Relaxed structures: Ir(111) on CaMoO4(001) (scheelite structure)

The metal film is strained to fit the substrate, and the learned potential PET-MAD placed it. DFT then relaxed the substrate's upper half and the film's two nearest planes, with the rest of the film rigid.

The substrate's slab alone (12 Ca, 12 Mo and 48 O atoms), relaxed in r2SCAN+rVV10:
72
Lattice="5.202 5.202 0 -10.404 5.202 0 0 0 30.2253" pbc="T T F"
O -0.864 1.443 5.5
O -4.335 3.759 5.501
O 0.867 3.76 5.501
O -6.066 6.645 5.5
O -0.864 6.645 5.5
O -4.335 8.961 5.501
Mo -5.2 2.601 6.484
Mo 0.002 2.601 6.484
Ca -7.802 5.202 6.517
Ca -2.599 5.202 6.517
Ca 2.602 5.202 6.517
Mo -5.2 7.803 6.484
O 1.293 1.712 7.385
O -6.492 3.489 7.385
O -1.29 3.489 7.385
O -3.909 6.914 7.385
O 1.293 6.915 7.385
O -6.492 8.691 7.385
O -1.25 0.84 8.303
O -3.95 4.361 8.304
O 1.252 4.361 8.304
O -6.452 6.042 8.303
O -1.25 6.042 8.303
O -3.95 9.563 8.304
Ca -2.6 2.601 9.239
Ca 2.602 2.601 9.239
Ca -2.6 7.803 9.239
Mo 0.001 -0.001 9.254
Mo -5.201 5.202 9.254
Mo 0.001 5.201 9.254
O 0.794 1.262 10.218
O -5.996 3.94 10.218
O -0.794 3.94 10.218
O -4.408 6.464 10.218
O 0.794 6.464 10.218
O -5.996 9.142 10.218
O -1.8 1.24 11.126
O -3.403 3.962 11.125
O 1.799 3.962 11.125
O -7.002 6.442 11.126
O -1.8 6.442 11.126
O -3.403 9.164 11.125
Ca -5.201 2.601 12.098
Ca 0.001 2.601 12.098
Mo -7.803 5.202 12.104
Mo -2.6 5.202 12.104
Mo 2.602 5.201 12.104
Ca -5.201 7.803 12.098
O -6.55 4.347 13.044
O -1.348 4.347 13.044
O 3.854 4.347 13.044
O -9.054 6.056 13.045
O -3.852 6.056 13.045
O 1.35 6.056 13.045
O -1.313 1.703 13.953
O -3.886 3.499 13.951
O 1.316 3.499 13.951
O -6.515 6.905 13.953
O -1.313 6.905 13.953
O -3.886 8.701 13.951
Ca 0.001 0 14.825
Ca -5.201 5.202 14.825
Ca 0.001 5.202 14.825
Mo -2.6 2.601 14.852
Mo 2.602 2.601 14.852
Mo -2.6 7.803 14.852
O -6.932 3.753 15.838
O -1.73 3.753 15.838
O 3.472 3.753 15.838
O -8.673 6.653 15.838
O -3.471 6.653 15.838
O 1.731 6.653 15.838

The strained film alone (52 Ir atoms), relaxed in r2SCAN+rVV10:
52
Lattice="5.202 5.202 0 -10.404 5.202 0 0 0 30.2253" pbc="T T F"
Ir 0.175 1.573 18.16
Ir -4.227 3.174 18.16
Ir -1.426 3.574 18.16
Ir 1.376 3.974 18.16
Ir 4.177 4.375 18.16
Ir -8.628 4.775 18.16
Ir -5.827 5.175 18.16
Ir -3.026 5.575 18.16
Ir -0.225 5.975 18.16
Ir 2.576 6.375 18.16
Ir -7.428 7.176 18.16
Ir -4.627 7.576 18.16
Ir -1.826 7.976 18.16
Ir -1.318 2.055 20.346
Ir 1.483 2.455 20.346
Ir -5.719 3.656 20.346
Ir -2.918 4.056 20.346
Ir -0.117 4.456 20.346
Ir 2.684 4.856 20.346
Ir -10.121 5.256 20.346
Ir -7.32 5.656 20.346
Ir -4.519 6.057 20.346
Ir -1.718 6.457 20.346
Ir 1.083 6.857 20.346
Ir -6.119 8.057 20.346
Ir -3.318 8.458 20.346
Ir -2.801 2.548 22.523
Ir 0 2.948 22.523
Ir 2.801 3.348 22.523
Ir -7.203 4.149 22.523
Ir -4.402 4.549 22.523
Ir -1.601 4.949 22.523
Ir 1.2 5.349 22.523
Ir 4.002 5.749 22.523
Ir -8.803 6.15 22.523
Ir -6.002 6.55 22.523
Ir -3.201 6.95 22.523
Ir -0.4 7.35 22.523
Ir -4.802 8.951 22.523
Ir 0.133 1.481 24.737
Ir -4.268 3.082 24.737
Ir -1.467 3.482 24.737
Ir 1.334 3.882 24.737
Ir 4.135 4.282 24.737
Ir -8.67 4.682 24.737
Ir -5.869 5.082 24.737
Ir -3.068 5.483 24.737
Ir -0.267 5.883 24.737
Ir 2.534 6.283 24.737
Ir -7.47 7.083 24.737
Ir -4.668 7.483 24.737
Ir -1.867 7.883 24.737
